Relaxed point defects in AuNa3O2 (Ibam)

Each is one defect in a periodic cell, named by the atoms that it adds and removes. Nearby atoms may have rearranged, and its site needn't be the most stable one. Unless it was free, the lattice is the bulk crystal's, which may come from another functional.

Au in place of one O atom (Au11Na30O19, charge -1), loosely relaxed in r2SCAN:
60
Lattice="8.0332 -5.3472 3.031 8.0332 5.3472 3.031 -2.6777 -5.3472 9.093" pbc="T T T"
Na 2.868 -0.196 1.726
O 1.464 -1.472 3.037
O 6.867 -1.454 3.041
O 6.166 3.611 3.001
Au 5.37 -0.051 3.09
O 3.843 1.338 3.169
Na 2.709 -2.747 4.538
Na 0.007 -2.527 4.463
Na 8.079 0.026 4.524
Na 10.649 2.507 4.508
Na 7.925 2.824 4.487
Na 5.362 -2.591 4.552
Na 2.641 0.001 4.617
Na 5.271 2.42 4.605
Na 7.997 -2.708 4.661
Na 11.004 -2.232 4.804
Au 2.739 -5.326 6.032
Au 8.041 -5.328 6
O 1.287 -3.866 5.955
O 6.559 -3.864 6.08
O 3.891 -1.479 6.088
O 9.239 -1.374 6.148
Au 15.81 -0.127 6.053
Au 5.376 -0.04 6.088
Au 10.685 0.106 6.113
O 6.837 1.428 6.064
O 12.167 1.518 6.065
Na 5.365 -5.347 7.544
Na 13.365 -0.095 7.536
Na 2.697 -2.862 7.639
Na 8.034 -2.786 7.577
Na 5.354 -2.535 7.615
Na 10.7 -2.518 7.612
Na 8.01 0.038 7.562
O 6.592 -6.742 8.99
Au 8.035 -5.264 9.022
O 1.234 -6.895 9.096
Au 2.698 -5.433 9.084
O 4.17 -3.961 9.069
O 9.514 -3.831 9.093
O 6.848 -1.474 9.078
O 12.186 -1.474 9.117
Au 5.399 0.022 9.142
Na 8.309 -7.603 10.366
Na 8.248 -0.16 10.403
Na 5.337 -8.039 10.495
Na 2.58 -3.008 10.521
Na 2.688 -7.931 10.626
Na 5.379 -5.325 10.602
Na 10.809 -5.291 10.619
Na 7.977 -2.836 10.637
Na 13.41 -2.812 10.591
Na 10.722 -2.552 10.623
Na 5.235 -2.525 10.624
Au 7.172 -9.199 12.141
O 9.663 -6.612 12.061
Au 8.069 -5.298 12.101
O 6.512 -3.894 12.113
O 11.974 -3.846 12.111
Na 10.731 -5.386 13.653
